Relaxed surfaces of Cu3Mo2O9 (Pnma)

Miller indices refer to the conventional cell with roughly a = 7.7 Å, b = 6.9 Å, c = 14.6 Å. A slab's termination, or an adsorbate's site, needn't be the most stable one. Unless it was free, the lattice is the bulk crystal's, which may come from another functional.

A (101) slab with H2O added as an adsorbate (24 Cu, 2 H, 16 Mo and 73 O atoms), relaxed in r2SCAN with the first 56 atoms held:
115
Lattice="6.8358 0 0 0 16.5378 0 0 0 30.5367" pbc="T T F"
O 0.149 4.557 6.079
O 3.234 4.554 6.076
Cu 5.109 4.377 6.441
O 5.111 2.425 6.596
Mo 1.692 4.109 6.887
O 5.117 16.185 6.88
O 1.691 2.344 7.107
O 5.118 12.876 7.59
Mo 5.111 1.101 7.743
O 5.106 5.391 8.114
Cu 1.692 1.109 8.489
O 1.694 4.833 8.454
O 3.613 1.137 8.804
O 6.604 1.142 8.81
Mo 5.11 13.558 9.134
O 6.608 14.55 9.417
O 3.614 14.56 9.401
Cu 1.697 14.439 9.596
Mo 5.106 5.316 9.866
O 1.679 16.342 9.866
O 1.683 7.749 10.009
O 1.699 12.621 10.164
Cu 1.689 5.904 10.331
O 5.1 12.234 10.317
O 5.109 3.681 10.391
Cu 3.396 0.069 10.531
O 3.645 6.19 10.497
O 6.565 6.19 10.494
Cu 6.803 0.076 10.552
O 0.251 10.174 10.627
O 3.13 10.163 10.633
Cu 3.348 8.146 10.65
Cu 0.018 8.16 10.651
Cu 5.111 10.442 10.829
Mo 1.693 11.14 11.093
O 5.097 0.299 11.233
O 1.688 4.233 11.225
O 5.102 8.571 11.207
O 0.225 1.876 11.993
O 3.161 1.884 11.992
Cu 5.113 1.974 12.208
Mo 1.691 2.859 12.303
O 0.252 15.45 12.279
O 3.131 15.45 12.272
Cu 5.112 15.369 12.487
O 1.693 11.481 12.816
O 5.117 10.817 12.879
O 0.229 8.283 12.977
O 3.163 8.273 12.978
Cu 5.116 8.382 13.179
O 5.108 13.673 13.285
Mo 1.694 15.451 13.375
O 5.114 3.338 13.592
O 5.116 6.153 13.692
O 1.692 3.433 13.945
Mo 1.695 8.094 13.976
O 5.105 0.259 14.065
Mo 5.116 12.096 14.061
O 1.699 14.036 14.343
O 1.699 0.311 14.454
Mo 5.107 4.74 14.664
O 1.689 6.519 14.753
Cu 1.703 11.807 14.858
O 3.651 11.908 15.062
O 6.585 11.919 15.058
O 5.117 8.692 15.237
O 1.701 9.373 15.157
Cu 1.691 4.823 15.551
Mo 5.111 0.796 15.72
Cu 1.702 1.687 15.819
O 3.664 4.742 15.76
O 6.55 4.738 15.754
O 6.585 1.76 16.047
O 3.646 1.772 16.061
O 1.678 3.35 16.803
O 1.694 11.628 16.83
O 5.11 15.927 16.751
Mo 5.124 9.043 16.958
Cu 1.706 9.758 17.209
O 3.682 10.016 17.418
O 6.559 10.032 17.404
Cu 3.449 12.031 17.391
Cu 6.773 12.05 17.389
Cu 3.382 3.581 17.482
Cu 6.801 3.558 17.483
O 0.231 14.009 17.551
O 3.155 13.999 17.568
O 1.704 7.974 17.738
Cu 5.113 14.29 17.708
O 1.708 16.508 17.709
O 5.148 7.573 17.904
O 5.111 12.445 18.044
O 5.095 3.845 18.144
Mo 1.693 14.866 18.201
Cu 5.145 5.744 18.507
O 0.244 5.599 18.576
O 3.214 5.666 18.658
Mo 1.703 6.632 18.899
O 0.179 2.467 19.212
O 3.137 2.653 19.306
O 5.081 15.488 19.539
Cu 5.086 2.683 19.646
O 1.679 14.755 19.953
Mo 1.62 2.592 20.312
O 1.639 7.272 20.465
O 5.45 4.695 20.87
O 5.073 1.393 20.993
H 6.385 4.741 21.137
Mo 5.083 16.159 21.132
O 1.451 4.051 21.191
O 1.673 1.261 21.451
Cu 1.671 15.848 21.562
H 4.93 4.901 21.654
O 3.548 15.673 21.932
O 6.626 15.682 21.924

A (101) slab with NH3 added as an adsorbate (24 Cu, 3 H, 16 Mo, 1 N and 72 O atoms), relaxed in r2SCAN with the first 56 atoms held:
116
Lattice="6.8358 0 0 0 16.5378 0 0 0 30.5367" pbc="T T F"
O 0.149 4.557 6.079
O 3.234 4.554 6.076
Cu 5.109 4.377 6.441
O 5.111 2.425 6.596
Mo 1.692 4.109 6.887
O 5.117 16.185 6.88
O 1.691 2.344 7.107
O 5.118 12.876 7.59
Mo 5.111 1.101 7.743
O 5.106 5.391 8.114
Cu 1.692 1.109 8.489
O 1.694 4.833 8.454
O 3.613 1.137 8.804
O 6.604 1.142 8.81
Mo 5.11 13.558 9.134
O 6.608 14.55 9.417
O 3.614 14.56 9.401
Cu 1.697 14.439 9.596
Mo 5.106 5.316 9.866
O 1.679 16.342 9.866
O 1.683 7.749 10.009
O 1.699 12.621 10.164
Cu 1.689 5.904 10.331
O 5.1 12.234 10.317
O 5.109 3.681 10.391
Cu 3.396 0.069 10.531
O 3.645 6.19 10.497
O 6.565 6.19 10.494
Cu 6.803 0.076 10.552
O 0.251 10.174 10.627
O 3.13 10.163 10.633
Cu 3.348 8.146 10.65
Cu 0.018 8.16 10.651
Cu 5.111 10.442 10.829
Mo 1.693 11.14 11.093
O 5.097 0.299 11.233
O 1.688 4.233 11.225
O 5.102 8.571 11.207
O 0.225 1.876 11.993
O 3.161 1.884 11.992
Cu 5.113 1.974 12.208
Mo 1.691 2.859 12.303
O 0.252 15.45 12.279
O 3.131 15.45 12.272
Cu 5.112 15.369 12.487
O 1.693 11.481 12.816
O 5.117 10.817 12.879
O 0.229 8.283 12.977
O 3.163 8.273 12.978
Cu 5.116 8.382 13.179
O 5.108 13.673 13.285
Mo 1.694 15.451 13.375
O 5.114 3.338 13.592
O 5.116 6.153 13.692
O 1.692 3.433 13.945
Mo 1.695 8.094 13.976
O 5.115 0.273 14.059
Mo 5.115 12.093 14.061
O 1.699 14.033 14.337
O 1.695 0.308 14.462
Mo 5.109 4.741 14.666
O 1.691 6.508 14.732
Cu 1.701 11.778 14.871
O 5.116 8.78 15.135
O 3.648 11.899 15.062
O 6.584 11.908 15.061
O 1.7 9.349 15.181
Cu 1.693 4.824 15.535
Mo 5.112 0.776 15.725
Cu 1.697 1.69 15.832
O 3.664 4.741 15.77
O 6.554 4.739 15.758
O 3.643 1.743 16.072
O 6.581 1.742 16.076
O 5.112 15.882 16.725
O 1.68 3.371 16.806
O 1.692 11.552 16.842
Mo 5.123 9.009 16.88
Cu 1.71 9.673 17.25
O 3.674 9.943 17.444
O 6.574 9.947 17.433
Cu 3.447 11.956 17.388
Cu 6.771 11.97 17.389
Cu 3.395 3.65 17.469
Cu 6.803 3.654 17.486
O 0.233 13.941 17.523
O 3.154 13.94 17.533
O 5.134 7.468 17.642
Cu 5.114 14.223 17.651
O 1.729 7.886 17.841
O 1.697 16.44 17.763
O 5.109 12.386 18.033
O 5.095 3.961 18.167
Mo 1.693 14.782 18.196
O 0.265 5.569 18.829
O 3.212 5.676 19.019
Cu 5.162 5.685 19.071
Mo 1.695 6.636 19.1
O 0.183 2.568 19.208
O 3.172 2.613 19.205
Cu 5.098 2.592 19.495
O 5.105 15.374 19.499
O 1.687 14.615 19.95
Mo 1.676 2.574 20.267
H 4.944 7.881 20.325
N 5.247 6.958 20.62
O 1.526 7.408 20.619
O 5.09 1.327 20.856
H 6.193 7.054 20.991
Mo 5.102 16.096 21.065
O 1.655 3.971 21.228
O 1.697 1.193 21.343
H 4.626 6.67 21.369
Cu 1.687 15.786 21.49
O 3.567 15.631 21.878
O 6.641 15.645 21.876

A (101) slab (24 Cu, 16 Mo and 72 O atoms), relaxed in r2SCAN with the first 56 atoms held:
112
Lattice="6.8358 0 0 0 16.5378 0 0 0 30.5367" pbc="T T F"
O 0.149 4.557 6.079
O 3.234 4.554 6.076
Cu 5.109 4.377 6.441
O 5.111 2.425 6.596
Mo 1.692 4.109 6.887
O 5.117 16.185 6.88
O 1.691 2.344 7.107
O 5.118 12.876 7.59
Mo 5.111 1.101 7.743
O 5.106 5.391 8.114
Cu 1.692 1.109 8.489
O 1.694 4.833 8.454
O 3.613 1.137 8.804
O 6.604 1.142 8.81
Mo 5.11 13.558 9.134
O 6.608 14.55 9.417
O 3.614 14.56 9.401
Cu 1.697 14.439 9.596
Mo 5.106 5.316 9.866
O 1.679 16.342 9.866
O 1.683 7.749 10.009
O 1.699 12.621 10.164
Cu 1.689 5.904 10.331
O 5.1 12.234 10.317
O 5.109 3.681 10.391
Cu 3.396 0.069 10.531
O 3.645 6.19 10.497
O 6.565 6.19 10.494
Cu 6.803 0.076 10.552
O 0.251 10.174 10.627
O 3.13 10.163 10.633
Cu 3.348 8.146 10.65
Cu 0.018 8.16 10.651
Cu 5.111 10.442 10.829
Mo 1.693 11.14 11.093
O 5.097 0.299 11.233
O 1.688 4.233 11.225
O 5.102 8.571 11.207
O 0.225 1.876 11.993
O 3.161 1.884 11.992
Cu 5.113 1.974 12.208
Mo 1.691 2.859 12.303
O 0.252 15.45 12.279
O 3.131 15.45 12.272
Cu 5.112 15.369 12.487
O 1.693 11.481 12.816
O 5.117 10.817 12.879
O 0.229 8.283 12.977
O 3.163 8.273 12.978
Cu 5.116 8.382 13.179
O 5.108 13.673 13.285
Mo 1.694 15.451 13.375
O 5.114 3.338 13.592
O 5.116 6.153 13.692
O 1.692 3.433 13.945
Mo 1.695 8.094 13.976
O 5.11 0.233 14.086
Mo 5.113 12.096 14.06
O 1.698 14.035 14.343
O 1.696 0.312 14.452
Mo 5.112 4.74 14.665
O 1.69 6.517 14.751
Cu 1.698 11.807 14.858
O 3.647 11.907 15.059
O 6.581 11.917 15.058
O 5.111 8.711 15.219
O 1.699 9.374 15.155
Cu 1.694 4.824 15.552
Mo 5.11 0.798 15.731
Cu 1.696 1.687 15.825
O 3.67 4.744 15.761
O 6.549 4.743 15.769
O 3.643 1.779 16.046
O 6.58 1.771 16.047
O 1.68 3.356 16.807
O 1.684 11.624 16.829
O 5.106 15.955 16.798
Mo 5.111 9.055 16.942
Cu 1.694 9.754 17.207
O 3.669 10.021 17.407
O 6.549 10.032 17.402
Cu 3.437 12.035 17.385
Cu 6.766 12.049 17.387
Cu 3.386 3.583 17.489
Cu 6.814 3.59 17.51
O 0.226 14.005 17.543
O 3.149 14.004 17.547
O 1.683 7.962 17.718
Cu 5.108 14.288 17.703
O 1.691 16.511 17.684
O 5.117 7.576 17.874
O 5.101 12.444 18.03
O 5.098 3.859 18.176
Mo 1.688 14.871 18.185
Cu 5.116 5.762 18.449
O 0.197 5.641 18.646
O 3.191 5.652 18.632
Mo 1.693 6.645 18.909
O 0.194 2.529 19.24
O 3.187 2.525 19.233
Cu 5.11 2.555 19.555
O 5.113 15.376 19.578
O 1.688 14.772 19.937
Mo 1.693 2.559 20.299
O 1.699 7.335 20.448
O 5.108 1.321 20.938
Mo 5.11 16.093 21.149
O 1.699 4.006 21.172
O 1.694 1.228 21.438
Cu 1.691 15.816 21.589
O 3.568 15.638 21.954
O 6.651 15.642 21.958
